Relaxed crystal structures

Zr2TaC2 (C2/c), relaxed in PBEsol:
{"group": "C2/c", "cell": {"a": 5.556, "b": 9.841, "c": 5.547, "beta": 107.89}, "sites": [["Zr", "4e", 0, 0.0772, 0.25], ["Zr", "4e", 0, 0.7539, 0.25], ["Ta", "4e", 0, 0.4392, 0.25], ["C", "8f", 0.2386, 0.4187, 0.0011]]}
